Relaxed structures: Pm-3m Sc3InN(110) on Fm-3m Cu(111)

2 cells of Sc3InN(110) on 10 of Cu(111), with [001] along [1-21]; the film is strained by +0.2% and −1.8% in the plane and +0.7% along its normal. The learned potential PET-MAD placed the film on the substrate, for up to three pairs of terminations. DFT then relaxed up to 6 Å on each side of the interface, with the rest of the substrate held and the rest of the film rigid, and the same atoms of each slab alone.

The interface (60 Cu, 8 In, 8 N and 24 Sc atoms), relaxed in r2SCAN+rVV10:
100
Lattice="0 4.3716 0 -12.6197 0 0 0 0 38.4" pbc="T T F"
Cu -11.357 0.724 7.135
Cu -8.833 0.724 7.135
Cu -6.309 0.724 7.135
Cu -3.785 0.724 7.135
Cu -1.261 0.724 7.135
Cu -10.095 2.909 7.135
Cu -7.571 2.909 7.135
Cu -5.047 2.909 7.135
Cu -2.523 2.909 7.135
Cu 0.001 2.909 7.135
Cu -10.096 1.452 9.163
Cu -7.572 1.452 9.163
Cu -5.048 1.452 9.163
Cu -2.524 1.452 9.163
Cu 0 1.452 9.163
Cu -11.358 3.638 9.163
Cu -8.834 3.638 9.163
Cu -6.31 3.638 9.163
Cu -3.786 3.638 9.163
Cu -1.262 3.638 9.163
Cu -12.615 0.002 11.196
Cu -10.091 0.002 11.196
Cu -7.567 0.002 11.196
Cu -5.043 0.002 11.196
Cu -2.519 0.002 11.196
Cu -11.353 2.188 11.196
Cu -8.829 2.188 11.196
Cu -6.305 2.188 11.196
Cu -3.781 2.188 11.196
Cu -1.257 2.188 11.196
Cu -11.346 0.737 13.239
Cu -6.304 0.739 13.248
Cu -12.615 2.939 13.204
Cu -10.079 2.898 13.224
Cu -7.563 2.914 13.235
Cu -5.046 2.92 13.233
Cu -2.532 2.888 13.22
Cu -8.834 0.727 13.261
Cu -3.783 0.724 13.277
Cu -1.27 0.747 13.253
Cu -12.612 1.55 15.23
Cu -11.295 3.615 15.218
Cu -1.319 3.612 15.196
Cu -7.57 1.475 15.296
Cu -5.057 1.519 15.304
Cu -8.838 3.628 15.272
Cu -3.739 3.585 15.264
Cu -6.316 3.651 15.266
Cu -2.539 1.424 15.419
Cu -10.106 1.45 15.356
Cu -0.011 4.366 16.948
Cu -4.928 4.371 17.107
Cu -7.636 0.007 17.267
Cu -8.839 2.188 17.388
Cu -10.124 4.352 17.369
Cu -6.341 2.194 17.488
Cu -1.215 2.18 17.467
Cu -2.468 4.339 17.47
Cu -11.351 2.179 17.613
Cu -3.8 2.178 17.664
Sc -12.466 0.018 19.283
Sc -6.047 0.022 19.292
Sc -8.092 2.209 20.13
Sc -1.837 2.208 20.19
N -7.815 0.022 20.635
N -1.536 0.021 20.648
In -11.114 2.206 20.676
In -4.802 2.207 20.72
Sc -9.505 0.021 22.013
Sc -3.211 0.022 22.049
Sc -6.396 0.021 22.22
Sc -0.085 0.022 22.218
N -11.052 0.022 23.749
Sc -11.038 2.208 23.736
In -7.92 2.207 23.74
In -1.609 2.207 23.74
N -4.745 0.022 23.763
Sc -4.736 2.208 23.756
Sc -9.465 0.022 25.32
Sc -6.311 0.022 25.32
Sc -3.155 0.022 25.32
Sc -0.001 0.022 25.32
N -7.9 0.02 26.883
N -1.59 0.02 26.883
In -11.089 2.205 26.903
Sc -7.885 2.206 26.881
In -4.779 2.205 26.903
Sc -1.575 2.206 26.881
Sc -9.552 0.022 28.37
Sc -3.242 0.022 28.37
Sc -6.415 0.022 28.619
Sc -0.106 0.022 28.619
In -8.009 2.205 29.945
In -1.699 2.205 29.945
N -10.954 0.017 30.034
N -4.644 0.017 30.034
Sc -11.198 2.208 30.185
Sc -4.888 2.208 30.185
Sc -9.327 0.02 31.327
Sc -3.018 0.02 31.327

The strained slab of Pm-3m Sc3InN(110) alone (8 In, 8 N and 24 Sc atoms), relaxed in r2SCAN+rVV10:
40
Lattice="0 4.3716 0 -12.6197 0 0 0 0 25.6" pbc="T T F"
Sc -12.539 0.024 6.71
Sc -6.229 0.025 6.71
Sc -8.005 2.21 7.976
Sc -1.695 2.21 7.976
N -7.786 0.024 8.074
N -1.476 0.024 8.074
In -11.125 2.21 8.114
In -4.815 2.21 8.114
Sc -9.554 0.025 9.507
Sc -3.244 0.025 9.507
Sc -6.365 0.025 9.72
Sc -0.055 0.025 9.72
N -11.046 0.025 11.23
N -4.736 0.025 11.23
Sc -11.036 2.211 11.231
In -7.919 2.21 11.208
Sc -4.726 2.211 11.231
In -1.61 2.21 11.208
Sc -12.613 0.025 12.802
Sc -9.458 0.025 12.802
Sc -6.303 0.025 12.802
Sc -3.148 0.025 12.802
N -7.892 0.023 14.366
N -1.583 0.023 14.366
In -11.082 2.208 14.385
Sc -7.877 2.209 14.363
In -4.772 2.208 14.385
Sc -1.567 2.209 14.363
Sc -9.545 0.025 15.852
Sc -3.235 0.025 15.852
Sc -6.408 0.025 16.101
Sc -0.098 0.025 16.101
In -8.002 2.208 17.428
In -1.692 2.208 17.428
N -10.947 0.02 17.516
N -4.637 0.02 17.516
Sc -11.191 2.211 17.667
Sc -4.881 2.211 17.667
Sc -9.32 0.023 18.809
Sc -3.01 0.023 18.809
